Relaxed structures from a DFT study of interstitial H near the interface of SiO2 on Si0.75Ge0.25(110) strained to Si

They can include metastable forms and reference structures, such as a clean host or a free molecule. Learned potentials proposed many of the starting structures, and made any amorphous part.

A periodic cell (Ge24H7O73Si128, charge -1), relaxed in HSE06:
232
Lattice="10.8886 0 0 0 11.5491 0 -0.1192 0.8476 31.2664" pbc="T T T"
H 9.642 5.37 0.144
Si 8.292 5.993 0.455
Si 1.471 4.09 0.61
Si 1.526 0.315 0.675
Si 7.947 2.163 0.668
Si 2.821 6.031 0.72
Si 1.426 7.891 0.714
Si 2.904 2.221 0.831
Si 6.844 7.874 0.773
Si 2.731 9.854 0.769
Si 8.045 9.891 0.797
Si 6.651 0.211 0.868
Si 6.824 4.202 0.853
Si 0.002 0.29 2.53
Si 9.511 2.201 2.486
Si 10.864 4.158 2.515
Si 9.387 6.016 2.622
Ge 10.853 7.909 2.63
Si 9.527 9.913 2.619
Si 4.056 6.05 2.719
Ge 5.487 7.957 2.738
Si 4.05 9.868 2.715
Si 5.367 0.243 2.798
Si 4.11 2.206 2.808
Ge 5.48 4.157 2.799
Si 1.272 0.261 4.541
Si 8.164 2.199 4.482
Si 1.298 4.16 4.498
Si 6.795 0.291 4.636
Ge 2.639 2.206 4.648
Si 2.684 6.047 4.606
Si 1.313 7.944 4.624
Ge 2.68 9.886 4.648
Ge 8.187 9.901 4.612
Si 6.872 4.143 4.701
Si 8.215 6.058 4.65
Si 6.825 7.941 4.697
Si -0.017 0.241 6.506
Ge 9.485 2.168 6.484
Ge -0.001 4.153 6.512
Si 4.088 6.043 6.51
Si 5.468 0.257 6.575
Ge 4.081 2.203 6.609
Si 5.471 4.14 6.574
Si 9.519 6.093 6.567
Si -0.006 7.984 6.572
Si 5.433 7.978 6.584
Si 4.091 9.903 6.589
Si 9.527 9.889 6.583
Ge 1.348 0.269 8.479
Si 6.805 0.267 8.496
Si 2.707 2.22 8.547
Si 8.138 2.19 8.469
Si 1.344 4.106 8.497
Si 6.783 4.1 8.505
Ge 2.723 6.053 8.477
Ge 8.131 6.063 8.488
Si 1.349 8.004 8.494
Si 6.756 8.01 8.532
Si 2.745 9.88 8.519
Si 8.158 9.899 8.499
Si 9.492 2.191 10.394
Si -0.006 4.087 10.421
Si 4.085 6.09 10.429
Ge 9.552 6.066 10.445
Si 0.024 8.026 10.443
Si 9.517 9.902 10.417
Si -0.034 11.823 10.44
Ge 5.413 11.817 10.447
Si 4.015 2.201 10.476
Ge 5.42 4.124 10.465
Si 5.436 7.992 10.482
Si 4.043 9.865 10.48
Si 8.133 2.198 12.314
Ge 2.679 6.071 12.349
Si 2.679 2.189 12.399
Si 1.324 4.104 12.356
Si 6.783 4.097 12.419
Ge 8.136 6.057 12.415
Si 1.312 8.029 12.413
Si 6.745 7.997 12.44
Si 2.712 9.905 12.421
Ge 8.164 9.902 12.388
Si 1.347 11.807 12.355
Si 6.779 11.84 12.403
Ge 9.525 2.223 14.236
Si 4.055 2.174 14.303
Si 5.422 4.075 14.328
Si 0.011 4.16 14.297
Ge 4.1 6.073 14.328
Si 9.533 6.07 14.329
Ge 0.016 11.784 14.34
Si 5.419 11.831 14.318
Si -0.026 7.987 14.356
Si 5.425 8.042 14.392
Si 4.032 9.927 14.388
Si 9.485 9.868 14.376
Ge 8.204 2.199 16.249
Si 1.457 4.103 16.15
Ge 8.071 6.062 16.209
Si 6.756 11.834 16.243
Si 2.776 2.173 16.255
Si 6.74 4.094 16.256
Si 2.723 6.04 16.258
Si 8.075 9.916 16.258
Si 1.352 11.856 16.325
Ge 1.301 7.98 16.365
Si 6.686 8.03 16.385
Si 2.705 9.933 16.367
Si 0.191 4.202 18.066
Si 9.511 5.939 18.061
Si 4.113 2.189 18.199
Si 9.671 2.329 18.152
Si 5.443 4.114 18.219
Si 4.031 5.993 18.189
Si 10.648 7.981 18.246
Si 9.402 9.983 18.168
Si -0.033 11.818 18.245
Si 5.452 11.81 18.194
Si 5.264 7.962 18.345
Si 3.993 9.996 18.363
O 8.616 2.74 19.347
H 3.199 2.177 19.378
O 8.609 5.489 19.37
O 1.043 4.346 19.485
O 3.105 5.982 19.546
O 6.43 11.751 19.516
O 6.386 4.108 19.577
O 8.525 10.135 19.56
O 0.853 11.601 19.615
O 3.128 10.308 19.744
O 6.059 7.702 19.781
Si 7.963 4.108 19.919
Si 1.911 5.35 20.419
Si 0.281 7.941 20.518
Si 7.412 10.884 20.453
Si 1.772 10.669 20.568
O 1.017 6.567 20.986
O 1.091 9.266 20.972
H 9.858 7.986 21.187
Si 6.088 8.215 21.307
O 6.622 9.74 21.275
O 8.275 4.06 21.475
O 8.059 11.915 21.512
O 2.502 4.541 21.669
O 1.946 11.473 21.946
O 4.625 8.233 22.011
O 6.997 7.232 22.23
O 3.053 2.122 22.547
O 4.942 3.967 22.563
Si 3.345 3.698 22.728
Si 8.722 4.586 22.913
O 9.186 6.145 22.907
Si 7.683 0.829 23.015
O 6.581 1.999 23.039
Si 2.063 0.997 23.146
Si 8.124 7.272 23.406
O 9.955 3.717 23.457
O 0.683 1.687 23.634
Si 6.073 3.419 23.599
Si 4.449 8.35 23.62
O 8.434 8.863 23.612
O 9.015 1.276 23.779
O 7.36 4.38 23.782
O 7.015 11.138 23.767
O 3.255 9.344 24.002
Si 10.191 2.291 24.19
O 4.051 6.89 24.211
O 5.854 8.88 24.24
O 2.929 4.051 24.257
Si 7.25 9.688 24.395
O 2.692 11.823 24.45
O 0.826 10.104 24.834
O 7.857 6.812 24.941
O 5.338 3.313 25.043
H 0.406 9.254 24.958
Si 2.419 10.319 24.989
Si 3.883 3.817 25.555
Si 3.539 6.716 25.745
O 10.1 2.537 25.791
O 1.931 6.94 25.854
O 7.627 9.914 25.945
Si 8.756 6.467 26.243
O 10.23 7.178 26.192
O 9.067 4.883 26.322
O 3.961 5.255 26.294
H 6.659 12.224 26.445
O 3.267 2.69 26.509
O 2.901 10.104 26.521
O 4.282 7.873 26.566
Si 9.459 3.453 26.969
Si 0.762 7.051 26.969
Si 6.799 10.87 26.981
O 5.359 10.216 27.201
Si 4.065 9.292 27.307
O 7.893 7.028 27.465
O 8.131 2.828 27.658
O 1.408 1.326 27.83
O 1.019 8.342 27.888
Si 2.674 2.312 27.955
O 0.845 5.807 27.96
O 10.499 3.604 28.197
O 7.534 10.913 28.411
O 9.911 12.056 28.595
O 2.195 3.677 28.675
O 9.725 9.465 28.717
O 3.781 1.547 28.849
Si 0.802 4.474 28.847
Si 7.242 6.588 28.874
O 5.67 6.989 28.925
O 3.834 8.915 28.862
Si 7.472 3.399 29.033
O 7.442 4.995 28.952
Si 0.582 12.14 29.005
O 5.942 2.912 29.126
Si 0.389 9.209 29.084
Si 8.964 10.838 29.11
O 1.154 10.633 29.153
Si 4.7 7.923 29.829
Si 4.809 2.128 29.954
O 8.016 7.303 30.067
O 8.323 2.925 30.336
O 0.724 1.335 30.434
O 0.584 4.809 30.404
O 0.504 8.539 30.542
O 3.668 6.984 30.646
O 8.853 10.926 30.707
O 5.51 0.96 30.816
O 5.58 8.821 30.833
O 3.966 3.096 30.933
H 3.553 10.688 30.891
H 5.682 5.055 31.039

A periodic cell (Ge24H7O73Si128, charge -1), relaxed in HSE06:
232
Lattice="10.8886 0 0 0 11.5491 0 -0.1192 0.8476 31.2664" pbc="T T T"
Si 7.149 7.635 0.054
Si 8.049 9.76 0.618
Si 1.534 0.27 0.7
Si 7.967 2.075 0.733
Si 1.446 4.034 0.655
Si 2.783 5.965 0.733
Si 1.439 7.865 0.675
Si 6.658 0.105 0.819
Si 2.762 9.816 0.785
Si 2.887 2.181 0.892
Si 6.734 4.043 1.008
Si 8.247 5.794 0.965
Si 10.856 0.187 2.523
Si 9.508 2.12 2.547
Ge 5.704 7.938 2.506
Si 0.014 4.037 2.587
Ge 0.009 7.9 2.623
Si 9.452 9.811 2.555
Si 4.118 6.106 2.681
Si 4.112 9.746 2.713
Si 5.365 0.166 2.763
Si 9.549 5.947 2.833
Si 4.088 2.119 2.859
Ge 5.376 4.103 2.904
Si 1.248 0.162 4.542
Si 8.146 2.129 4.515
Si 1.361 4.099 4.535
Si 6.787 0.217 4.615
Si 2.721 6.02 4.568
Si 1.33 7.901 4.638
Si 6.769 7.892 4.647
Ge 2.713 9.827 4.633
Ge 8.171 9.82 4.596
Ge 2.62 2.1 4.687
Si 6.861 4.078 4.731
Si 8.178 6.015 4.716
Si -0.025 0.177 6.512
Ge 9.492 2.118 6.495
Ge 0.01 4.105 6.519
Si 4.089 6.004 6.503
Si 5.472 0.196 6.57
Ge 4.084 2.137 6.628
Si 5.459 4.09 6.598
Si 9.524 6.042 6.596
Si -0.008 7.94 6.574
Si 5.439 7.929 6.578
Si 4.091 9.848 6.595
Si 9.512 9.834 6.571
Si 8.139 2.148 8.476
Si 1.347 4.062 8.506
Si 6.778 4.055 8.521
Ge 2.72 6.013 8.469
Ge 8.124 6.021 8.506
Si 1.346 7.963 8.497
Si 6.75 7.968 8.533
Si 2.743 9.837 8.522
Si 8.153 9.852 8.495
Ge 1.343 11.772 8.483
Si 6.808 11.771 8.491
Si 2.703 2.172 8.559
Si 9.489 2.157 10.4
Si -0.009 4.052 10.425
Si 4.08 6.058 10.425
Si 0.02 7.992 10.445
Si 9.513 9.867 10.413
Si -0.04 11.788 10.443
Ge 5.411 11.783 10.443
Si 4.012 2.165 10.485
Ge 5.413 4.09 10.477
Ge 9.55 6.031 10.455
Si 5.432 7.958 10.484
Si 4.039 9.832 10.483
Si 8.126 2.173 12.316
Ge 2.674 6.047 12.343
Si 2.673 2.163 12.405
Si 1.32 4.079 12.358
Si 6.777 4.072 12.428
Ge 8.13 6.033 12.42
Si 1.307 8.004 12.414
Si 6.739 7.973 12.441
Si 2.706 9.881 12.423
Ge 8.159 9.877 12.384
Si 1.34 11.782 12.358
Si 6.774 11.814 12.4
Ge 9.518 2.208 14.236
Si 4.049 2.158 14.306
Si 0.004 4.144 14.296
Si 5.414 4.059 14.335
Ge 4.095 6.058 14.321
Si 9.526 6.056 14.331
Ge 0.009 11.769 14.342
Si 5.411 11.815 14.313
Si -0.032 7.972 14.357
Si 5.417 8.029 14.392
Si 4.024 9.913 14.391
Si 9.479 9.852 14.373
Si 1.452 4.095 16.145
Ge 8.191 2.193 16.244
Si 2.718 6.031 16.248
Ge 8.057 6.06 16.206
Si 6.745 11.827 16.237
Si 2.77 2.166 16.259
Si 6.729 4.089 16.265
Si 8.066 9.91 16.251
Si 1.344 11.849 16.326
Ge 1.299 7.973 16.363
Si 6.674 8.029 16.385
Si 2.698 9.929 16.372
Si 9.659 2.33 18.141
Si 0.175 4.205 18.052
Si 9.501 5.946 18.052
Si 4.106 2.194 18.204
Si 5.436 4.121 18.233
Si 4.021 6.002 18.18
Si 10.642 7.986 18.239
Si 9.395 9.984 18.157
Si -0.044 11.822 18.243
Si 5.444 11.816 18.19
Si 5.247 7.974 18.342
Si 3.976 10.01 18.375
O 8.6 2.743 19.332
H 3.191 2.173 19.383
O 8.601 5.496 19.363
O 1.022 4.36 19.473
O 3.072 6.015 19.522
O 8.515 10.131 19.549
O 6.433 11.765 19.505
O 6.381 4.117 19.592
O 0.832 11.615 19.62
O 6.038 7.715 19.779
O 3.115 10.339 19.758
Si 7.963 4.112 19.915
Si 1.886 5.374 20.396
Si 7.412 10.893 20.44
Si 0.266 7.962 20.512
Si 1.753 10.692 20.58
O 0.991 6.582 20.979
O 1.081 9.282 20.974
H 9.841 8.015 21.177
Si 6.063 8.242 21.299
O 6.609 9.761 21.266
O 8.315 4.059 21.464
O 8.072 11.92 21.495
O 2.49 4.567 21.638
O 4.597 8.28 21.998
O 1.9 11.5 21.962
O 6.966 7.257 22.226
O 3.017 2.154 22.53
O 4.932 3.979 22.513
Si 3.335 3.726 22.692
Si 8.724 4.615 22.902
O 9.174 6.179 22.876
Si 7.681 0.852 22.988
O 6.587 2.029 22.986
Si 2.038 1.033 23.155
Si 8.111 7.304 23.382
Si 6.069 3.444 23.548
O 9.942 3.756 23.494
Si 4.413 8.393 23.606
O 8.403 8.898 23.597
O 0.67 1.722 23.685
O 7.343 4.418 23.743
O 6.997 11.175 23.748
O 9.006 1.302 23.763
O 3.221 9.384 24.005
Si 10.163 2.32 24.217
O 2.934 4.108 24.216
O 4.003 6.929 24.177
O 5.817 8.922 24.23
Si 7.218 9.724 24.378
O 2.709 11.873 24.447
O 7.856 6.837 24.913
O 0.844 10.186 24.936
O 5.338 3.331 24.993
Si 2.444 10.382 25.019
H 0.406 9.358 25.128
Si 3.894 3.863 25.505
Si 3.519 6.738 25.717
O 10.011 2.547 25.821
O 1.909 6.917 25.871
O 7.579 9.95 25.933
Si 8.746 6.513 26.223
O 10.209 7.247 26.214
O 9.108 4.944 26.305
O 3.995 5.292 26.252
H 6.423 12.176 26.407
O 3.254 2.76 26.462
O 4.265 7.902 26.522
O 3.002 10.19 26.53
Si 9.452 3.522 26.996
Si 0.745 7.095 26.983
Si 6.756 10.877 26.998
Si 4.064 9.274 27.344
O 7.82 7.042 27.41
O 5.43 10.09 27.425
O 8.102 3.054 27.763
O 1.033 8.424 27.835
O 1.517 1.389 27.858
Si 2.739 2.425 27.942
O 0.787 5.904 28.044
O 10.547 3.639 28.176
O 7.612 11.093 28.337
O 10.007 12.163 28.53
O 2.231 3.786 28.657
O 9.766 9.575 28.665
O 3.922 1.728 28.784
Si 7.159 6.77 28.848
Si 0.81 4.529 28.869
O 5.532 6.838 28.861
O 3.715 8.806 28.855
Si 9.034 10.97 29.043
Si 0.663 12.2 29.001
Si 0.418 9.277 29.053
O 1.211 10.682 29.142
Si 7.534 3.64 29.174
O 7.631 5.257 29.216
O 5.984 3.214 29.291
Si 4.547 7.751 29.783
O 7.649 7.96 29.817
Si 4.869 2.271 29.972
O 0.777 1.357 30.448
O 8.384 3.034 30.419
O 0.565 4.788 30.44
O 0.503 8.569 30.5
O 3.499 6.806 30.562
O 8.931 11.089 30.642
O 5.567 1.032 30.732
O 5.429 8.553 30.872
H 3.571 10.676 30.893
O 3.946 3.105 30.995
H 5.695 5.095 31.129
H 9.163 6.26 31.226

A periodic cell (Ge48H13O146Si256, charge +1), relaxed in HSE06:
463
Lattice="10.8886 11.5491 0 -10.8886 11.5491 0 -0.1192 0.8476 31.2664" pbc="T T T"
Si 1.516 4.099 0.551
Si -9.386 11.875 0.64
Si 1.486 11.868 0.637
Si 1.496 15.647 0.552
Si -2.92 17.642 0.638
Si 2.894 6.023 0.711
Si 1.51 7.885 0.7
Si -8.161 9.884 0.729
Si 2.735 9.889 0.728
Si -2.951 13.73 0.658
Si 7.959 13.708 0.667
Si 2.839 17.596 0.693
Si 1.452 19.463 0.67
Si -2.939 6.127 0.751
Si 6.709 8.047 0.846
Si 8.068 9.95 0.807
Si -2.835 9.984 0.849
Si -7.985 13.757 0.793
Si 2.891 13.758 0.78
Si 6.707 15.692 0.807
Si -4.199 8.085 0.861
Si -4.279 11.805 0.883
Si 6.628 11.781 0.872
Si -4.2 15.7 0.854
Si 0.007 0.306 2.517
Si -1.381 2.21 2.485
Si 0.034 4.12 2.463
Si -1.354 6.035 2.514
Si 0.005 11.867 2.522
Si -1.393 13.763 2.475
Si 0.013 15.682 2.463
Si -1.399 17.583 2.473
Ge 0.031 7.977 2.591
Si -1.347 9.942 2.641
Ge 0.008 19.51 2.586
Si -1.354 21.485 2.623
Si 4.05 6.045 2.738
Si -6.908 9.921 2.715
Si 3.992 9.911 2.714
Si 4.018 17.6 2.715
Ge -5.514 8.003 2.814
Ge 5.401 8.004 2.804
Si -5.555 11.813 2.809
Si 5.344 11.806 2.796
Si -6.846 13.746 2.808
Si 4.054 13.743 2.783
Ge -5.468 15.674 2.835
Ge 5.421 15.695 2.801
Si 1.288 4.173 4.502
Si -2.692 6.055 4.517
Si 1.244 11.833 4.55
Si -2.724 13.75 4.479
Si 8.162 13.748 4.478
Si 1.282 15.719 4.492
Si -2.685 17.602 4.502
Si 2.674 6.055 4.614
Si 1.309 7.953 4.633
Ge -2.704 9.918 4.618
Ge 8.186 9.914 4.608
Si -9.655 11.826 4.553
Si 6.785 11.846 4.624
Si -4.105 11.852 4.63
Ge 2.62 13.767 4.646
Si 2.666 17.602 4.611
Si 1.298 19.499 4.62
Si -4.063 7.958 4.679
Si 6.829 7.953 4.682
Ge -8.248 9.909 4.656
Ge 2.649 9.915 4.654
Ge -8.281 13.757 4.661
Si -4.02 15.685 4.681
Si 6.862 15.685 4.663
Si -0.038 0.248 6.517
Ge -1.422 2.173 6.489
Ge -0.022 4.157 6.502
Si 4.085 6.05 6.513
Si -1.387 6.098 6.478
Si -0.031 11.802 6.515
Ge -1.419 13.722 6.489
Ge -0.021 15.707 6.498
Si -1.391 17.645 6.469
Si 4.081 17.599 6.506
Si -5.457 7.978 6.575
Si -0.025 7.989 6.561
Si 5.436 7.978 6.577
Si -6.803 9.907 6.573
Si -1.371 9.899 6.59
Si 4.089 9.906 6.575
Si -5.429 11.814 6.57
Si 5.462 11.814 6.566
Ge -6.81 13.765 6.601
Ge 4.079 13.764 6.595
Si -5.416 15.701 6.566
Si 5.47 15.702 6.556
Si -0.027 19.534 6.556
Si -1.376 21.444 6.585
Ge -2.768 6.07 8.429
Ge -2.766 17.618 8.425
Si 1.337 4.114 8.485
Ge 2.718 6.058 8.478
Si -4.14 8.016 8.525
Si 1.341 8.005 8.482
Si 6.748 8.014 8.528
Si -8.15 9.879 8.505
Si -2.742 9.906 8.501
Si 2.742 9.88 8.506
Si 8.145 9.903 8.498
Ge -9.542 11.822 8.475
Si -4.096 11.822 8.495
Ge 1.35 11.822 8.476
Si 6.793 11.82 8.493
Si -2.763 13.745 8.472
Si 8.124 13.744 8.472
Si -8.187 13.776 8.537
Si 2.702 13.778 8.533
Si -4.113 15.657 8.499
Si 1.336 15.663 8.481
Si 6.775 15.657 8.491
Ge 2.716 17.607 8.474
Si 1.338 19.554 8.478
Si -1.399 2.192 10.392
Si -0.012 4.089 10.409
Ge -1.341 6.068 10.4
Si 4.079 6.092 10.432
Si 0.019 8.028 10.432
Si -1.375 9.907 10.414
Ge -5.485 11.819 10.446
Si -0.035 11.825 10.438
Ge 5.404 11.818 10.445
Si -1.398 13.741 10.392
Si -0.011 15.638 10.407
Ge -1.342 17.617 10.397
Si 4.079 17.642 10.427
Si 0.019 19.577 10.43
Si -1.376 21.455 10.411
Si -0.037 23.373 10.437
Si -5.459 7.993 10.476
Si 5.431 7.992 10.48
Si -6.854 9.866 10.47
Si 4.036 9.865 10.473
Si -6.878 13.756 10.468
Si 4.011 13.756 10.465
Ge -5.473 15.678 10.461
Ge 5.415 15.679 10.455
Si 1.319 4.105 12.349
Si -2.755 13.746 12.316
Si 8.132 13.746 12.315
Si 1.32 15.654 12.346
Ge 2.675 17.62 12.348
Ge -2.753 6.058 12.383
Ge 2.675 6.07 12.351
Si -4.143 7.998 12.429
Si 1.309 8.027 12.405
Si 6.745 7.997 12.434
Si -8.182 9.904 12.414
Ge -2.726 9.905 12.386
Si 2.707 9.904 12.417
Ge 8.162 9.904 12.384
Si -9.544 11.808 12.352
Si -4.112 11.841 12.4
Si 1.346 11.808 12.354
Si 6.776 11.84 12.4
Si -8.213 13.739 12.392
Si 2.677 13.74 12.39
Si -4.104 15.647 12.411
Si 6.783 15.647 12.406
Ge -2.753 17.608 12.382
Si 1.308 19.576 12.402
Ge -1.366 2.219 14.242
Ge -1.364 13.768 14.244
Si 0.01 4.157 14.291
Si -1.355 6.067 14.304
Ge 4.102 6.07 14.328
Si -0.027 7.983 14.349
Si -5.47 11.829 14.317
Ge 0.019 11.783 14.343
Si 5.418 11.828 14.319
Si -6.832 13.723 14.295
Si 4.057 13.722 14.294
Si -5.465 15.623 14.322
Si 5.423 15.623 14.318
Si 0.01 15.706 14.288
Si -1.356 17.617 14.302
Ge 4.101 17.618 14.324
Si -0.027 19.533 14.348
Ge 0.017 23.332 14.34
Si -5.463 8.039 14.384
Si 5.426 8.039 14.39
Si -6.856 9.924 14.38
Si -1.401 9.866 14.372
Si 4.033 9.923 14.385
Si -1.403 21.415 14.371
Si 1.462 4.102 16.144
Si 1.46 15.65 16.141
Ge -2.812 6.059 16.191
Si -4.131 11.829 16.244
Si 6.754 11.826 16.248
Si -8.107 13.722 16.25
Si 2.78 13.72 16.249
Si 6.743 15.639 16.246
Ge -2.813 17.609 16.188
Si 2.731 6.038 16.263
Si -2.813 9.91 16.253
Si 8.076 9.91 16.253
Si -9.529 11.854 16.322
Si 1.359 11.851 16.328
Ge -2.686 13.745 16.261
Ge 8.201 13.742 16.259
Si -4.145 15.64 16.251
Si 2.727 17.586 16.257
Si -4.2 8.022 16.377
Ge 1.306 7.974 16.358
Si 6.689 8.022 16.385
Si -8.18 9.928 16.362
Si 2.71 9.926 16.37
Ge 1.304 19.524 16.357
Si -1.37 5.937 18.047
Si -1.37 17.489 18.042
Si 0.194 4.198 18.061
Si 0.192 15.748 18.057
Si -1.214 2.328 18.163
Si 4.043 5.984 18.198
Si -0.233 7.978 18.24
Si -1.482 9.977 18.162
Si -5.436 11.798 18.198
Si -0.032 11.816 18.249
Si 5.448 11.795 18.205
Si -6.769 13.731 18.196
Si 4.118 13.731 18.195
Si -1.215 13.879 18.167
Si -5.438 15.654 18.217
Si 5.449 15.654 18.211
Si 4.039 17.531 18.19
Si -0.232 19.526 18.242
Si -1.477 21.527 18.159
Si -0.028 23.365 18.243
Si -5.613 7.949 18.345
Si 5.284 7.946 18.363
Si -6.892 9.981 18.363
Si 3.994 9.974 18.377
O -2.282 17.046 19.346
O -2.278 5.492 19.354
H -7.691 13.722 19.369
H 3.195 13.727 19.368
O -2.244 14.299 19.383
O 8.639 14.294 19.375
O 1.047 4.343 19.479
O -4.459 11.733 19.522
O 6.427 11.729 19.528
O 1.046 15.894 19.473
O 3.119 5.964 19.557
O -2.361 10.119 19.554
O 8.535 10.131 19.551
O -10.033 11.591 19.612
O 0.849 11.588 19.622
O -4.491 15.646 19.572
O 6.395 15.648 19.567
O 3.122 17.512 19.553
O -7.763 10.286 19.741
O -4.802 7.689 19.775
O 6.098 7.684 19.792
O 3.112 10.271 19.752
Si -2.92 4.116 19.919
Si -2.917 15.672 19.922
Si 1.918 5.336 20.421
Si 1.918 16.886 20.415
Si 0.28 7.923 20.515
Si -3.47 10.866 20.452
Si 7.428 10.871 20.454
Si 0.288 19.476 20.517
Si -9.116 10.657 20.565
Si 1.761 10.651 20.574
O 1.029 6.558 20.988
O 1.058 9.262 21.006
O 1.032 18.107 20.988
O 1.084 20.809 20.981
H -1.037 7.944 21.177
H -1.026 19.504 21.186
Si -4.785 8.197 21.301
Si 6.127 8.196 21.318
O -4.248 9.72 21.288
O 6.665 9.719 21.294
O -2.63 4.108 21.482
O -2.815 11.89 21.515
O 8.075 11.906 21.51
O -2.62 15.678 21.484
O 2.497 4.517 21.674
O 2.495 16.058 21.665
O -8.934 11.467 21.941
O -6.257 8.213 21.988
O 4.653 8.223 22.002
O 1.934 11.454 21.96
O -3.897 7.22 22.261
O -3.879 18.774 22.288
O 3.076 13.649 22.583
O -7.811 13.655 22.581
O -5.941 15.516 22.571
O 4.942 15.512 22.573
Si -7.537 15.238 22.733
Si 3.347 15.234 22.729
Si -2.176 4.587 22.93
Si -2.168 16.146 22.937
O -1.711 6.146 22.99
Si -3.193 12.375 23.007
Si 7.696 12.375 23.007
O 6.599 13.55 23.026
O -4.277 13.558 23.016
O -1.698 17.701 23.015
Si -8.816 12.529 23.148
Si 2.072 12.527 23.157
Si -2.786 7.271 23.448
O -0.939 3.71 23.454
O -0.937 15.253 23.451
Si -2.774 18.822 23.487
O 0.697 1.683 23.636
Si -6.439 8.335 23.59
Si 4.473 8.341 23.605
O -2.463 8.862 23.632
O 0.694 13.223 23.644
Si -4.807 14.962 23.596
Si 6.074 14.955 23.6
O -2.446 20.411 23.669
O -3.533 4.373 23.81
O 7.022 11.149 23.777
O -3.871 11.156 23.789
O -1.856 12.802 23.78
O 9.025 12.816 23.784
O -3.527 15.928 23.811
O -7.664 9.293 23.966
O 3.258 9.316 23.972
Si -0.687 2.283 24.176
O 4.111 6.878 24.213
O -5.056 8.902 24.229
H 0.416 9.627 24.157
Si -0.691 13.832 24.18
O 4.104 18.422 24.211
O 2.941 4.056 24.266
O 5.853 8.899 24.255
O 2.928 15.605 24.259
Si -3.655 9.697 24.391
Si 7.25 9.705 24.413
O -8.211 11.781 24.455
O 2.663 11.771 24.464
H 0.401 20.735 24.768
O 0.801 21.602 24.828
O -3.066 6.846 25.011
O 0.844 9.87 24.977
Si -8.494 10.267 24.955
Si 2.417 10.254 24.984
O -5.543 14.818 25.04
O 5.331 14.822 25.045
O -3.047 18.396 25.048
Si 3.883 15.35 25.548
Si -6.986 15.352 25.551
Si 3.609 6.697 25.744
Si 3.604 18.25 25.743
O -0.774 2.538 25.786
O -0.78 14.08 25.787
O 2.007 6.941 25.857
O 2.007 18.517 25.866
O -3.283 9.89 25.953
O 7.61 9.937 25.97
O -0.617 7.13 26.132
O -0.594 18.693 26.142
Si -2.088 6.462 26.235
O -1.861 4.872 26.332
O 4.017 5.236 26.3
O -1.825 16.429 26.347
O 3.999 16.785 26.3
Si -2.077 18.024 26.29
O -8.004 10.021 26.488
O 2.903 10.048 26.517
H -4.135 12.238 26.54
H 6.638 12.254 26.467
O -7.621 14.245 26.521
O 3.233 14.244 26.514
O -6.509 7.835 26.584
O 4.363 7.842 26.584
Si 0.799 7.056 26.909
Si 0.809 18.588 26.945
Si -1.42 3.445 26.953
Si -4.085 10.85 26.994
Si 6.779 10.896 26.991
Si -1.425 14.99 26.958
O 5.343 10.241 27.229
O -5.56 10.266 27.176
Si -6.804 9.273 27.264
Si 4.088 9.265 27.294
O -2.809 7.032 27.584
O -2.752 18.588 27.641
O -2.745 14.348 27.655
O 8.14 14.372 27.658
O 1.406 12.825 27.837
O -9.496 12.877 27.816
O 0.87 5.815 27.923
O 0.971 8.339 27.868
O 0.898 17.314 27.907
O 1.006 19.858 27.908
Si 2.661 13.834 27.952
Si -8.225 13.857 27.951
O -0.4 3.628 28.196
O -0.396 15.136 28.201
O -3.374 10.758 28.447
O 7.507 10.931 28.431
O -0.99 11.924 28.537
O 9.893 12.053 28.573
O 2.184 3.664 28.702
O 2.174 15.172 28.726
O -1.197 21.006 28.728
Si 0.806 4.495 28.821
O -7.017 8.891 28.831
O 3.793 13.08 28.831
Si 0.799 16.013 28.828
Si -3.526 6.533 28.911
O 3.85 8.867 28.85
O -1.223 9.316 28.946
O -7.133 13.073 28.854
O -3.488 16.511 28.949
Si -10.324 12.135 28.981
Si 0.557 12.093 28.989
Si -3.419 14.916 29.015
Si 7.502 14.898 29.043
Si -3.456 18.108 29.005
O -3.386 4.971 29.06
O -5.002 7.101 29.1
Si 0.405 9.148 29.115
Si -1.951 10.776 29.148
Si 8.947 10.844 29.1
O -4.942 14.409 29.105
O 5.958 14.473 29.13
O -4.964 18.694 29.095
Si 0.363 20.749 29.071
O 1.13 22.174 29.137
O 1.121 10.586 29.188
H -1.99 7.912 29.937
Si -6.146 7.997 29.855
Si 4.77 7.986 29.859
Si -6.081 13.642 29.935
Si 4.819 13.661 29.93
O -2.546 7.142 30.211
O 8.348 14.431 30.346
O -2.572 14.471 30.335
O -2.571 18.546 30.302
O 0.563 4.878 30.377
O -10.202 12.882 30.412
O 0.638 12.851 30.415
O 0.554 16.408 30.377
O 0.483 20.087 30.537
O 0.558 8.438 30.553
O 3.793 6.983 30.675
O 8.846 10.932 30.704
O -2.066 10.966 30.734
O 3.768 18.556 30.671
O -5.337 8.989 30.834
O -5.372 12.482 30.808
O 5.535 12.502 30.793
O 5.513 9.005 30.866
H -7.324 10.744 30.865
H 3.564 10.758 30.858
O -6.891 14.62 30.933
O 3.992 14.628 30.924
H -5.3 16.581 31.01
H 5.603 16.62 30.972
